Relaxed structures: Fm-3m TiN(100) on P4/nmm PrOBr(001)

2 cells of TiN(100) on 1 of PrOBr(001), with [010] along [100]; the film is strained by −3.1% and −3.1% in the plane and +1.2% along its normal. The learned potential PET-MAD placed the film on the substrate, for up to three pairs of terminations. DFT then relaxed up to 6 Å on each side of the interface, with the rest of the substrate held and the rest of the film rigid, and the same atoms of each slab alone.

The interface (6 Br, 12 N, 6 O, 6 Pr and 12 Ti atoms), relaxed in r2SCAN+rVV10:
42
Lattice="4.1023 0 0 0 4.1023 0 0 0 48" pbc="T T F"
Br 2.051 0.002 6.988
Pr 0.004 2.05 8.591
O 0.007 0.002 9.806
O 2.056 2.052 9.805
Pr 2.051 0.002 11.024
Br 0 2.051 12.533
Br 2.051 0 14.546
Pr 0 2.051 16.037
O 0 0 17.223
O 2.051 2.051 17.223
Pr 2.051 0 18.408
Br 0 2.051 19.9
Br 2.051 0 21.913
Pr 4.101 2.051 23.41
O 4.101 0 24.605
O 2.05 2.051 24.605
Pr 2.05 0 25.784
Br 4.1 2.052 27.36
N 4.097 0.003 30.176
N 2.046 2.054 30.176
Ti 2.046 0.003 30.335
Ti 4.097 2.054 30.282
N 2.045 0.003 32.299
N 4.097 2.054 32.315
Ti 4.097 0.003 32.402
Ti 2.045 2.054 32.402
Ti 4.096 2.054 34.448
Ti 2.045 0.003 34.452
N 4.096 0.003 34.534
N 2.045 2.054 34.534
N 2.046 0.002 36.617
Ti 4.096 0.003 36.648
Ti 2.045 2.054 36.648
N 4.097 2.053 36.617
Ti 2.042 0 38.746
Ti 4.093 2.051 38.746
N 4.095 0 38.768
N 2.044 2.051 38.768
Ti 4.096 0 40.779
Ti 2.044 2.052 40.779
N 2.045 0.002 40.997
N 4.096 2.054 40.997

The slab of P4/nmm PrOBr(001) alone (6 Br, 6 O and 6 Pr atoms), relaxed in r2SCAN+rVV10:
18
Lattice="4.1023 0 0 0 4.1023 0 0 0 33.6" pbc="T T F"
Br 2.051 0.002 6.564
Pr 0.004 2.05 8.167
O 0.007 0.002 9.382
O 2.056 2.052 9.38
Pr 2.051 0.002 10.6
Br 0 2.051 12.109
Br 2.051 0 14.121
Pr 0 2.051 15.613
O 0 0 16.798
O 2.051 2.051 16.798
Pr 2.051 0 17.984
Br 0 2.051 19.476
Br 2.051 0 21.488
Pr 0 2.051 22.989
O 0 0 24.178
O 2.052 2.051 24.178
Pr 2.052 0 25.363
Br 0 2.051 26.963

The strained slab of Fm-3m TiN(100) alone (12 N and 12 Ti atoms), relaxed in r2SCAN+rVV10:
24
Lattice="4.1023 0 0 0 4.1023 0 0 0 24" pbc="T T F"
N 4.092 0.007 6.586
N 2.041 2.058 6.586
Ti 2.041 0.007 6.768
Ti 4.092 2.058 6.767
N 2.041 0.008 8.754
Ti 4.092 0.007 8.845
Ti 2.041 2.059 8.845
N 4.092 2.058 8.754
Ti 2.041 0.007 10.889
Ti 4.092 2.058 10.889
N 4.092 0.007 10.97
N 2.041 2.059 10.97
N 2.041 0.007 13.056
Ti 4.092 0.008 13.087
Ti 2.041 2.059 13.087
N 4.092 2.058 13.056
Ti 2.038 0.005 15.184
N 4.09 0.005 15.207
N 2.039 2.056 15.207
Ti 4.089 2.056 15.184
Ti 4.091 0.005 17.218
Ti 2.04 2.057 17.218
N 2.04 0.007 17.436
N 4.091 2.058 17.436
